Relaxed structures from a DFT study of Ti(CH3CH(CH3)O)2 adsorbed on N/Ti-terminated TiN(100)

They can include metastable forms and reference structures, such as a clean host or a free molecule. Learned potentials proposed many of the starting structures, and made any amorphous part.

A slab (C6H14N48O2Ti49), relaxed in rev-vdW-DF2 with the first 48 atoms held:
119
Lattice="10.7848 0 0 -4.148 9.9552 0 0 0 25" pbc="T T F"
N 0.01 0 6
Ti 2.084 0.415 6
N 4.158 0.83 6
Ti 6.232 1.244 6
N 8.306 1.659 6
Ti -0.405 2.074 6
N 1.669 2.489 6
Ti 3.743 2.904 6
N 5.817 3.318 6
Ti 7.891 3.733 6
N -0.82 4.148 6
Ti 1.254 4.563 6
N 3.328 4.978 6
Ti 5.402 5.392 6
N 7.476 5.807 6
Ti -1.234 6.222 6
N 0.84 6.637 6
Ti 2.914 7.052 6
N 4.988 7.466 6
Ti 7.062 7.881 6
N -1.649 8.296 6
Ti 0.425 8.711 6
N 2.499 9.126 6
Ti 4.573 9.54 6
Ti 0.01 0 8.115
N 2.084 0.415 8.115
Ti 4.158 0.83 8.115
N 6.232 1.244 8.115
Ti 8.306 1.659 8.115
N -0.405 2.074 8.115
Ti 1.669 2.489 8.115
N 3.743 2.904 8.115
Ti 5.817 3.318 8.115
N 7.891 3.733 8.115
Ti -0.82 4.148 8.115
N 1.254 4.563 8.115
Ti 3.328 4.978 8.115
N 5.402 5.392 8.115
Ti 7.476 5.807 8.115
N -1.234 6.222 8.115
Ti 0.84 6.637 8.115
N 2.914 7.052 8.115
Ti 4.988 7.466 8.115
N 7.062 7.881 8.115
Ti -1.649 8.296 8.115
N 0.425 8.711 8.115
Ti 2.499 9.126 8.115
N 4.573 9.54 8.115
N 0.01 0 10.248
N 4.157 0.829 10.249
Ti 6.224 1.241 10.219
N 8.309 1.661 10.24
Ti -0.382 2.059 10.227
Ti 3.729 2.888 10.224
N 5.817 3.319 10.239
Ti 7.896 3.731 10.21
N -0.819 4.149 10.24
Ti 1.258 4.537 10.23
N 3.329 4.977 10.238
Ti 5.403 5.393 10.211
N 7.477 5.808 10.238
Ti -1.237 6.247 10.232
N 0.84 6.636 10.239
Ti 2.91 7.054 10.209
N 4.988 7.466 10.239
Ti 7.076 7.898 10.225
Ti 0.402 8.724 10.225
N 2.497 9.124 10.24
Ti 4.581 9.544 10.219
Ti 2.082 0.414 10.314
N 1.669 2.486 10.251
N -1.648 8.299 10.25
Ti 8.295 1.672 12.232
Ti 5.827 3.338 12.229
Ti -0.838 4.155 12.227
Ti 3.344 4.985 12.226
Ti 7.463 5.802 12.227
Ti 0.86 6.629 12.225
Ti 4.98 7.448 12.229
Ti 2.511 9.113 12.23
Ti 4.254 0.852 12.293
Ti 1.646 2.572 12.342
Ti -1.638 8.21 12.341
Ti 6.55 9.933 12.298
N 2.08 0.414 12.367
N 6.243 1.249 12.398
N -0.427 2.083 12.361
N 3.764 2.923 12.358
N 7.89 3.735 12.383
N 1.255 4.582 12.391
N 5.403 5.392 12.385
N -1.232 6.203 12.393
N 2.915 7.051 12.383
N 7.042 7.863 12.36
N 0.449 8.702 12.357
N 4.559 9.536 12.396
Ti 2.068 0.41 14.239
O 1.793 2.285 14.534
O -1.638 8.527 14.531
H 2.861 3.998 14.898
H 0.435 4.52 14.993
H -2.333 5.985 14.99
H -0.16 7.169 14.954
C 2.173 3.313 15.441
C -1.024 7.646 15.465
C 0.939 4.094 15.874
C -2.016 6.563 15.871
H 3.814 2.16 16.261
H -2.906 7.019 16.33
H 0.203 9.214 16.319
H 0.234 3.432 16.399
H 1.219 4.921 16.545
C 2.931 2.712 16.619
H -1.561 5.866 16.59
C -0.501 8.439 16.657
H 2.279 2.02 17.179
H -1.336 8.923 17.191
H 3.269 3.496 17.312
H 0.02 7.781 17.369

A slab (C6H14N48O2Ti49), relaxed in rev-vdW-DF2 with the first 48 atoms held:
119
Lattice="10.7848 0 0 -4.148 9.9552 0 0 0 25" pbc="T T F"
N 0.01 0 6
Ti 2.084 0.415 6
N 4.158 0.83 6
Ti 6.232 1.244 6
N 8.306 1.659 6
Ti -0.405 2.074 6
N 1.669 2.489 6
Ti 3.743 2.904 6
N 5.817 3.318 6
Ti 7.891 3.733 6
N -0.82 4.148 6
Ti 1.254 4.563 6
N 3.328 4.978 6
Ti 5.402 5.392 6
N 7.476 5.807 6
Ti -1.234 6.222 6
N 0.84 6.637 6
Ti 2.914 7.052 6
N 4.988 7.466 6
Ti 7.062 7.881 6
N -1.649 8.296 6
Ti 0.425 8.711 6
N 2.499 9.126 6
Ti 4.573 9.54 6
Ti 0.01 0 8.115
N 2.084 0.415 8.115
Ti 4.158 0.83 8.115
N 6.232 1.244 8.115
Ti 8.306 1.659 8.115
N -0.405 2.074 8.115
Ti 1.669 2.489 8.115
N 3.743 2.904 8.115
Ti 5.817 3.318 8.115
N 7.891 3.733 8.115
Ti -0.82 4.148 8.115
N 1.254 4.563 8.115
Ti 3.328 4.978 8.115
N 5.402 5.392 8.115
Ti 7.476 5.807 8.115
N -1.234 6.222 8.115
Ti 0.84 6.637 8.115
N 2.914 7.052 8.115
Ti 4.988 7.466 8.115
N 7.062 7.881 8.115
Ti -1.649 8.296 8.115
N 0.425 8.711 8.115
Ti 2.499 9.126 8.115
N 4.573 9.54 8.115
Ti 2.08 0.417 10.209
N 4.159 0.83 10.239
Ti 6.247 1.262 10.226
Ti -0.427 2.088 10.225
N 1.667 2.487 10.24
Ti 3.751 2.907 10.219
N 5.818 3.319 10.249
N -0.821 4.147 10.249
Ti 1.246 4.559 10.219
N 3.331 4.98 10.24
Ti 5.424 5.379 10.225
Ti -1.249 6.204 10.226
N 0.839 6.637 10.239
Ti 2.918 7.05 10.209
N 4.988 7.467 10.239
Ti 7.065 7.855 10.231
N -1.649 8.295 10.238
Ti 0.425 8.711 10.211
N 2.498 9.127 10.238
Ti 4.569 9.566 10.231
N -4.138 9.954 10.239
N 8.307 1.663 10.251
Ti 7.891 3.733 10.315
N 7.475 5.804 10.251
Ti 4.15 0.811 12.229
Ti 1.682 2.476 12.23
Ti 3.316 4.991 12.23
Ti 0.848 6.656 12.229
Ti 4.968 7.476 12.225
Ti -1.634 8.3 12.227
Ti 2.484 9.122 12.227
Ti -4.119 9.946 12.225
Ti 8.32 1.574 12.343
Ti 5.721 3.296 12.296
Ti -0.723 4.171 12.296
Ti 7.462 5.893 12.342
N 2.086 0.413 12.383
N 6.212 1.227 12.36
N -0.38 2.064 12.357
N 3.731 2.899 12.397
N 7.891 3.733 12.369
N 1.267 4.567 12.397
N 5.377 5.402 12.357
N -1.215 6.24 12.36
N 2.912 7.053 12.383
N 7.059 7.9 12.39
N 0.425 8.711 12.384
N 4.575 9.522 12.391
Ti 7.89 3.734 14.24
O 8.315 1.886 14.533
O 7.463 5.58 14.532
H -2.727 8.164 14.925
H 3.557 9.26 14.925
H 9.828 0.577 14.979
H 5.94 6.882 14.968
C 8.929 1.009 15.47
C 6.839 6.456 15.465
C -2.999 7.593 15.826
C 3.826 9.832 15.827
H 7.054 0.281 16.276
H -2.08 7.195 16.283
H -0.724 2.61 16.395
H 5.709 4.851 16.384
H 7.308 8.287 16.536
H 4.295 9.137 16.541
C 9.379 1.798 16.694
C 6.385 5.665 16.687
H 8.506 2.236 17.208
H 7.257 5.232 17.206
H 9.905 1.15 17.411
H 5.853 6.312 17.4

A slab (C6H14N48O2Ti49), relaxed in rev-vdW-DF2 with the first 48 atoms held:
119
Lattice="10.7848 0 0 -4.148 9.9552 0 0 0 25" pbc="T T F"
N 0.01 0 6
Ti 2.084 0.415 6
N 4.158 0.83 6
Ti 6.232 1.244 6
N 8.306 1.659 6
Ti -0.405 2.074 6
N 1.669 2.489 6
Ti 3.743 2.904 6
N 5.817 3.318 6
Ti 7.891 3.733 6
N -0.82 4.148 6
Ti 1.254 4.563 6
N 3.328 4.978 6
Ti 5.402 5.392 6
N 7.476 5.807 6
Ti -1.234 6.222 6
N 0.84 6.637 6
Ti 2.914 7.052 6
N 4.988 7.466 6
Ti 7.062 7.881 6
N -1.649 8.296 6
Ti 0.425 8.711 6
N 2.499 9.126 6
Ti 4.573 9.54 6
Ti 0.01 0 8.115
N 2.084 0.415 8.115
Ti 4.158 0.83 8.115
N 6.232 1.244 8.115
Ti 8.306 1.659 8.115
N -0.405 2.074 8.115
Ti 1.669 2.489 8.115
N 3.743 2.904 8.115
Ti 5.817 3.318 8.115
N 7.891 3.733 8.115
Ti -0.82 4.148 8.115
N 1.254 4.563 8.115
Ti 3.328 4.978 8.115
N 5.402 5.392 8.115
Ti 7.476 5.807 8.115
N -1.234 6.222 8.115
Ti 0.84 6.637 8.115
N 2.914 7.052 8.115
Ti 4.988 7.466 8.115
N 7.062 7.881 8.115
Ti -1.649 8.296 8.115
N 0.425 8.711 8.115
Ti 2.499 9.126 8.115
N 4.573 9.54 8.115
Ti 2.062 0.428 10.225
N 4.156 0.827 10.24
Ti 6.24 1.248 10.219
N 8.307 1.66 10.249
N 1.668 2.488 10.249
Ti 3.735 2.9 10.219
N 5.819 3.321 10.24
Ti 7.913 3.72 10.225
Ti 1.24 4.545 10.226
N 3.328 4.978 10.239
Ti 5.406 5.39 10.209
N 7.476 5.808 10.239
Ti -1.231 6.196 10.231
N 0.84 6.636 10.237
Ti 2.914 7.052 10.211
N 4.987 7.467 10.238
Ti 7.058 7.907 10.231
N -1.649 8.295 10.239
Ti 0.421 8.713 10.209
N 2.499 9.126 10.239
Ti 4.587 9.558 10.226
N 0.011 0.003 10.251
Ti -0.405 2.074 10.315
N -0.821 4.145 10.251
Ti 4.171 0.817 12.23
Ti 5.804 3.332 12.23
Ti 3.337 4.997 12.229
Ti 7.457 5.816 12.225
Ti 0.855 6.641 12.227
Ti 4.972 7.462 12.227
Ti -1.63 8.287 12.225
Ti 2.491 9.107 12.229
Ti 8.209 1.637 12.296
Ti 1.765 2.512 12.296
Ti -0.834 4.234 12.342
Ti 6.661 9.87 12.343
N 2.109 0.405 12.357
N 6.219 1.24 12.396
N -0.405 2.074 12.37
N 3.756 2.908 12.397
N 7.866 3.743 12.357
N 1.274 4.58 12.36
N 5.4 5.394 12.383
N -1.237 6.241 12.39
N 2.914 7.052 12.384
N 7.064 7.863 12.391
N 0.427 8.709 12.383
N 4.553 9.523 12.36
Ti -0.406 2.074 14.24
O 0.019 0.227 14.533
O -0.825 3.922 14.532
H -0.173 6.499 14.904
H 6.066 7.6 14.934
H 8.476 5.256 15.001
H -2.603 8.886 14.976
C -1.407 4.813 15.477
C -3.504 9.312 15.47
C -0.429 5.931 15.811
C 6.336 8.174 15.833
H 0.496 5.515 16.24
H 5.416 8.571 16.289
H 1.766 0.97 16.386
H 8.242 3.232 16.43
H -0.872 6.633 16.536
H 6.815 7.483 16.546
C 1.093 0.153 16.69
C 8.94 4.034 16.713
H 0.219 0.585 17.206
H -0.968 3.587 17.211
H 8.438 4.693 17.437
H -2.521 9.466 17.406

A slab (C6H14N48O2Ti49), relaxed in rev-vdW-DF2 with the first 48 atoms held:
119
Lattice="10.7848 0 0 -4.148 9.9552 0 0 0 25" pbc="T T F"
N 0.01 0 6
Ti 2.084 0.415 6
N 4.158 0.83 6
Ti 6.232 1.244 6
N 8.306 1.659 6
Ti -0.405 2.074 6
N 1.669 2.489 6
Ti 3.743 2.904 6
N 5.817 3.318 6
Ti 7.891 3.733 6
N -0.82 4.148 6
Ti 1.254 4.563 6
N 3.328 4.978 6
Ti 5.402 5.392 6
N 7.476 5.807 6
Ti -1.234 6.222 6
N 0.84 6.637 6
Ti 2.914 7.052 6
N 4.988 7.466 6
Ti 7.062 7.881 6
N -1.649 8.296 6
Ti 0.425 8.711 6
N 2.499 9.126 6
Ti 4.573 9.54 6
Ti 0.01 0 8.115
N 2.084 0.415 8.115
Ti 4.158 0.83 8.115
N 6.232 1.244 8.115
Ti 8.306 1.659 8.115
N -0.405 2.074 8.115
Ti 1.669 2.489 8.115
N 3.743 2.904 8.115
Ti 5.817 3.318 8.115
N 7.891 3.733 8.115
Ti -0.82 4.148 8.115
N 1.254 4.563 8.115
Ti 3.328 4.978 8.115
N 5.402 5.392 8.115
Ti 7.476 5.807 8.115
N -1.234 6.222 8.115
Ti 0.84 6.637 8.115
N 2.914 7.052 8.115
Ti 4.988 7.466 8.115
N 7.062 7.881 8.115
Ti -1.649 8.296 8.115
N 0.425 8.711 8.115
Ti 2.499 9.126 8.115
N 4.573 9.54 8.115
N 0.011 0 10.249
N 4.157 0.829 10.249
Ti 6.223 1.242 10.218
N 8.308 1.661 10.239
Ti -0.382 2.059 10.224
Ti 3.728 2.888 10.225
N 5.817 3.319 10.239
Ti 7.896 3.732 10.21
N -0.82 4.149 10.237
Ti 1.258 4.539 10.233
N 3.328 4.977 10.239
Ti 5.403 5.393 10.211
N 7.476 5.808 10.237
Ti -1.237 6.25 10.234
N 0.84 6.636 10.239
Ti 2.908 7.054 10.21
N 4.988 7.466 10.239
Ti 7.078 7.897 10.226
Ti 0.401 8.724 10.227
N 2.497 9.124 10.239
Ti 4.582 9.543 10.218
Ti 2.084 0.412 10.318
N 1.668 2.486 10.251
N -1.648 8.299 10.254
Ti 8.294 1.671 12.228
Ti 5.826 3.337 12.229
Ti -0.838 4.155 12.221
Ti 3.344 4.984 12.228
Ti 7.461 5.802 12.229
Ti 0.86 6.63 12.229
Ti 4.979 7.448 12.229
Ti 2.512 9.114 12.229
Ti 4.254 0.854 12.296
Ti 1.646 2.572 12.342
Ti 6.551 9.932 12.296
N 2.084 0.415 12.37
N 6.245 1.25 12.396
N -0.429 2.08 12.351
N 3.764 2.923 12.358
N 7.89 3.734 12.384
N 1.253 4.58 12.398
N 5.402 5.393 12.386
N -1.232 6.2 12.384
N 2.916 7.052 12.383
N 7.042 7.863 12.359
Ti -1.63 8.209 12.353
N 0.449 8.704 12.355
N 4.56 9.536 12.396
Ti 2.087 0.428 14.241
O 1.704 2.274 14.539
O -1.684 8.535 14.548
H -2.349 5.875 14.823
H 0.088 6.412 14.786
H -0.662 3.437 14.945
H 1.697 4.257 15.046
C 1.436 3.284 15.507
H 0.692 7.95 15.489
H 7.272 6.978 15.628
C -0.026 7.127 15.619
C -2.5 6.553 15.68
C -1.454 7.664 15.656
C -0.049 3.285 15.849
H -0.34 2.314 16.282
H 3.375 3.038 16.442
H -0.287 4.082 16.569
H -2.411 5.955 16.6
H 0.211 6.592 16.552
H -1.57 8.269 16.579
C 2.315 3.065 16.733
H 2.06 2.111 17.224
H 2.171 3.874 17.466

A slab (C6H14N48O2Ti49), relaxed in rev-vdW-DF2 with the first 48 atoms held:
119
Lattice="10.7848 0 0 -4.148 9.9552 0 0 0 25" pbc="T T F"
N 0.01 0 6
Ti 2.084 0.415 6
N 4.158 0.83 6
Ti 6.232 1.244 6
N 8.306 1.659 6
Ti -0.405 2.074 6
N 1.669 2.489 6
Ti 3.743 2.904 6
N 5.817 3.318 6
Ti 7.891 3.733 6
N -0.82 4.148 6
Ti 1.254 4.563 6
N 3.328 4.978 6
Ti 5.402 5.392 6
N 7.476 5.807 6
Ti -1.234 6.222 6
N 0.84 6.637 6
Ti 2.914 7.052 6
N 4.988 7.466 6
Ti 7.062 7.881 6
N -1.649 8.296 6
Ti 0.425 8.711 6
N 2.499 9.126 6
Ti 4.573 9.54 6
Ti 0.01 0 8.115
N 2.084 0.415 8.115
Ti 4.158 0.83 8.115
N 6.232 1.244 8.115
Ti 8.306 1.659 8.115
N -0.405 2.074 8.115
Ti 1.669 2.489 8.115
N 3.743 2.904 8.115
Ti 5.817 3.318 8.115
N 7.891 3.733 8.115
Ti -0.82 4.148 8.115
N 1.254 4.563 8.115
Ti 3.328 4.978 8.115
N 5.402 5.392 8.115
Ti 7.476 5.807 8.115
N -1.234 6.222 8.115
Ti 0.84 6.637 8.115
N 2.914 7.052 8.115
Ti 4.988 7.466 8.115
N 7.062 7.881 8.115
Ti -1.649 8.296 8.115
N 0.425 8.711 8.115
Ti 2.499 9.126 8.115
N 4.573 9.54 8.115
N 0.01 -0.001 10.238
Ti 2.084 0.415 10.213
N 4.158 0.83 10.237
Ti 6.229 1.27 10.234
N 8.306 1.659 10.237
Ti -0.41 2.076 10.21
N 1.67 2.489 10.239
Ti 3.759 2.92 10.226
Ti 7.867 3.747 10.226
N -0.822 4.146 10.239
Ti 1.264 4.566 10.218
N 3.33 4.978 10.249
N 7.475 5.807 10.249
Ti -1.244 6.219 10.218
N 0.842 6.639 10.239
Ti 2.938 7.037 10.226
Ti 7.046 7.865 10.226
N -1.65 8.296 10.239
Ti 0.429 8.709 10.21
N 2.499 9.126 10.236
Ti 4.576 9.515 10.234
N 5.818 3.321 10.254
Ti 5.402 5.392 10.318
N 4.987 7.463 10.254
Ti 0.026 0.006 12.229
Ti 4.142 0.823 12.229
Ti 8.326 1.654 12.224
Ti 1.66 2.471 12.229
Ti -0.807 4.136 12.229
Ti 0.827 6.649 12.229
Ti -1.64 8.314 12.229
Ti 2.478 9.131 12.224
Ti 3.232 4.955 12.296
Ti 7.572 5.83 12.296
N 2.084 0.415 12.387
N 6.235 1.222 12.386
N -0.403 2.074 12.383
N 3.723 2.885 12.358
Ti 5.837 3.226 12.352
N 7.914 3.726 12.355
N 1.242 4.558 12.396
N 5.402 5.392 12.365
N -1.222 6.227 12.396
N 2.89 7.058 12.354
Ti 4.967 7.559 12.352
N 7.081 7.9 12.358
N 0.423 8.71 12.383
N 4.57 9.563 12.386
Ti 5.402 5.393 14.234
O 5.764 3.548 14.551
O 5.035 7.237 14.551
H 5.203 0.877 14.822
H 7.642 1.578 14.829
H 3.137 9.194 14.818
H 5.575 9.908 14.833
H 3.976 1.925 15.605
H 8.127 3.111 15.614
H 2.657 7.65 15.585
H 6.798 8.871 15.634
C 5.005 1.544 15.677
C 7.452 2.246 15.686
C 5.998 2.702 15.676
C 4.781 8.078 15.676
C 3.323 8.521 15.671
C 5.764 9.243 15.691
H 5.099 0.95 16.599
H 7.682 1.686 16.604
H 5.822 3.308 16.59
H 4.952 7.47 16.589
H 3.078 9.073 16.591
H 5.652 9.837 16.611
